Relaxed structures: Pm-3m YPt3(100) on P4/mmm MnPt(001)

1 cell of YPt3(100) on 1 of MnPt(001), with [001] along [110]; the film is strained by −2.3% and −2.3% in the plane and +2.3% along its normal. The learned potential PET-MAD placed the film on the substrate, for up to three pairs of terminations. DFT then relaxed up to 6 Å on each side of the interface, with the rest of the substrate held and the rest of the film rigid, and the same atoms of each slab alone.

The interface (8 Mn, 17 Pt and 3 Y atoms), relaxed in r2SCAN+rVV10:
28
Lattice="3.9959 0 0 0 3.9959 0 0 0 38.4" pbc="T T F"
Pt 1.998 0 6.561
Pt 0 1.998 6.561
Mn 0 0 8.385
Mn 1.998 1.998 8.385
Pt 1.998 0 10.21
Pt 0 1.998 10.21
Mn 0 0 12.034
Mn 1.998 1.998 12.034
Pt 1.998 0 13.858
Pt 0 1.998 13.858
Mn 0 0.001 15.686
Mn 1.998 1.999 15.688
Pt 1.998 0.002 17.497
Pt 0 1.999 17.497
Mn 1.998 2 19.341
Mn 0 0.002 19.353
Pt 1.998 0.003 21.111
Pt 0 2.001 21.111
Pt 0 0.003 23.245
Y 1.998 2.001 23.263
Pt 1.998 0.004 25.343
Pt 0 2.002 25.343
Pt 0 0.005 27.413
Y 1.998 2.001 27.442
Pt 1.998 0.004 29.544
Pt 3.994 2.002 29.545
Pt 3.994 0.002 31.49
Y 1.996 2.001 31.838

The strained slab of Pm-3m YPt3(100) alone (9 Pt and 3 Y atoms), relaxed in r2SCAN+rVV10:
12
Lattice="3.9959 0 0 0 3.9959 0 0 0 24" pbc="T T F"
Pt 1.997 0.001 6.707
Pt 3.995 1.999 6.707
Pt 3.995 0.001 8.719
Y 1.997 1.999 8.685
Pt 1.997 0.002 10.8
Pt 3.995 2 10.801
Pt 3.995 0.003 12.869
Y 1.998 1.999 12.898
Pt 1.998 0.002 15
Pt 3.994 2 15.001
Pt 3.993 0 16.946
Y 1.995 1.999 17.294
